Relaxed point defects in UZnGe2 (P4/mmm)

Each is one defect in a periodic cell, named by the atoms that it adds and removes. Nearby atoms may have rearranged, and its site needn't be the most stable one. Unless it was free, the lattice is the bulk crystal's, which may come from another functional.

One U vacancy (Ge24U11Zn12, net moment 2.7 μB), relaxed in r2SCAN:
47
Lattice="-8.6586 -4.3293 0 4.3293 -4.3293 -8.1158 4.3293 -4.3293 8.1158" pbc="T T T"
Ge -2.26 -8.636 -6.162
Ge 2.26 -4.352 -6.162
Ge 0 -6.494 -6.072
U -0.006 -8.664 -4.06
U 0.006 -4.324 -4.06
Zn 2.165 -2.165 -4.058
Zn -2.158 -6.488 -4.016
Zn 2.158 -6.499 -4.016
U 4.329 -4.329 -4.048
Ge 0.005 -10.931 -1.952
Ge 2.154 -8.677 -2.033
Ge -2.164 -8.645 -2.028
Ge -4.297 -6.485 -2.023
Ge 0 -6.494 -2.024
Ge 4.297 -6.503 -2.023
Ge -2.154 -4.311 -2.033
Ge 2.164 -4.343 -2.028
Ge -0.005 -2.057 -1.952
Zn 1.967 -11.023 0
U -0.008 -8.676 0
U 4.313 -8.687 0
Zn 6.693 -6.718 0
Zn -2.161 -6.486 0
Zn 2.161 -6.502 0
Zn -6.693 -6.269 0
U -4.313 -4.3 0
U 0.008 -4.312 0
U 4.329 -4.329 0
Zn -1.967 -1.964 0
Ge 0.005 -10.931 1.952
Ge 2.154 -8.677 2.033
Ge -2.164 -8.645 2.028
Ge -4.297 -6.485 2.023
Ge 0 -6.494 2.024
Ge 4.297 -6.503 2.023
Ge -2.154 -4.311 2.033
Ge 2.164 -4.343 2.028
Ge -0.005 -2.057 1.952
Zn -2.158 -6.488 4.016
Zn 2.158 -6.499 4.016
U 4.329 -4.329 4.048
U -0.006 -8.664 4.06
U 0.006 -4.324 4.06
Zn 2.165 -2.165 4.058
Ge 0 -6.494 6.072
Ge -2.26 -8.636 6.162
Ge 2.26 -4.352 6.162

One Zn vacancy (Ge24U12Zn11, net moment 0.1 μB), relaxed in r2SCAN:
47
Lattice="-8.6586 -4.3293 0 4.3293 -4.3293 -8.1158 4.3293 -4.3293 8.1158" pbc="T T T"
Ge -2.168 -8.642 -6.08
Ge -0.012 -6.49 -6.077
Ge 2.165 -4.329 -6.087
Zn -2.162 -10.82 -4.055
U 0 -8.659 -4.058
Zn 2.162 -6.497 -4.061
Zn -2.165 -6.494 -4.037
U 0 -4.329 -4.043
U 4.329 -4.33 -4.043
Ge 0.012 -10.827 -2.038
Ge -2.155 -8.677 -2.02
Ge 2.168 -8.675 -2.036
Ge -4.346 -6.482 -2.018
Ge 0.017 -6.505 -2.018
Ge 4.313 -6.508 -2.027
Ge -2.175 -4.311 -2.02
Ge 2.165 -4.329 -2.024
Ge 0.016 -2.151 -2.027
U 0.008 -12.976 0
U 0.012 -8.676 0
U 4.321 -8.671 0
Zn -2.165 -6.494 0
Zn 2.164 -6.494 0
Zn 6.483 -6.501 0
U -4.341 -4.312 0
U 0.001 -4.326 0
U 4.329 -4.332 0
Zn -2.154 -2.158 0
Zn 2.165 -2.165 0
Ge 0.012 -10.827 2.038
Ge -2.155 -8.677 2.02
Ge 2.168 -8.675 2.036
Ge -4.346 -6.482 2.018
Ge 0.017 -6.505 2.018
Ge 4.313 -6.508 2.027
Ge -2.175 -4.311 2.02
Ge 2.165 -4.329 2.024
Ge 0.016 -2.151 2.027
Zn -2.165 -6.494 4.037
U 0 -4.329 4.043
U 4.329 -4.33 4.043
Zn -2.162 -10.82 4.055
U 0 -8.659 4.058
Zn 2.162 -6.497 4.061
Ge -2.168 -8.642 6.08
Ge -0.012 -6.49 6.077
Ge 2.165 -4.329 6.087

One Ge vacancy (Ge23U12Zn12), relaxed in r2SCAN:
47
Lattice="-8.6586 -4.3293 0 4.3293 -4.3293 -8.1158 4.3293 -4.3293 8.1158" pbc="T T T"
Ge -2.186 -8.543 -6.087
Ge 0.025 -6.503 -6.086
Ge 2.201 -4.211 -6.086
U 0.004 -8.663 -4.053
Zn -2.169 -6.496 -4.074
Zn 2.157 -6.489 -4.082
U 0 -4.329 -4.068
U 4.328 -4.358 -4.049
Ge -4.329 -6.494 -2.06
Ge 0 -10.823 -1.999
Ge -2.165 -8.658 -2.029
Ge 2.169 -8.65 -2.031
Ge -0.002 -6.488 -2.039
Ge 4.331 -6.501 -2.018
Ge -2.161 -4.321 -2.026
Ge 2.161 -4.337 -2.026
Ge 0.002 -2.17 -2.039
Zn -2.161 -10.821 0.017
Zn 2.161 -10.826 0.017
U 4.329 -8.659 0.011
U 0.001 -8.631 -0.008
Zn -6.492 -6.489 0.018
Zn -2.167 -6.499 0.018
Zn 2.172 -6.498 0.025
U -4.325 -4.334 -0.004
U 0 -4.329 0.001
U 4.325 -4.325 -0.004
Zn -2.172 -2.16 0.025
U -0.001 -0.027 -0.008
Ge -2.143 -8.774 2.029
Ge 2.128 -8.777 2.03
Ge -4.329 -6.494 2.029
Ge 0.005 -6.493 2.029
Ge 4.305 -6.485 2.03
Ge -2.165 -4.334 2.029
Ge 2.165 -4.324 2.029
Ge -0.005 -2.166 2.029
Zn -2.16 -10.821 4.041
Zn -6.491 -6.489 4.04
Zn -2.167 -6.499 4.04
Zn 2.172 -6.498 4.034
U 0.001 -8.63 4.067
U 0 -4.329 4.057
U 4.325 -4.324 4.062
Ge -2.165 -8.659 6.086
Ge -0.001 -6.487 6.098
Ge 2.161 -4.338 6.084
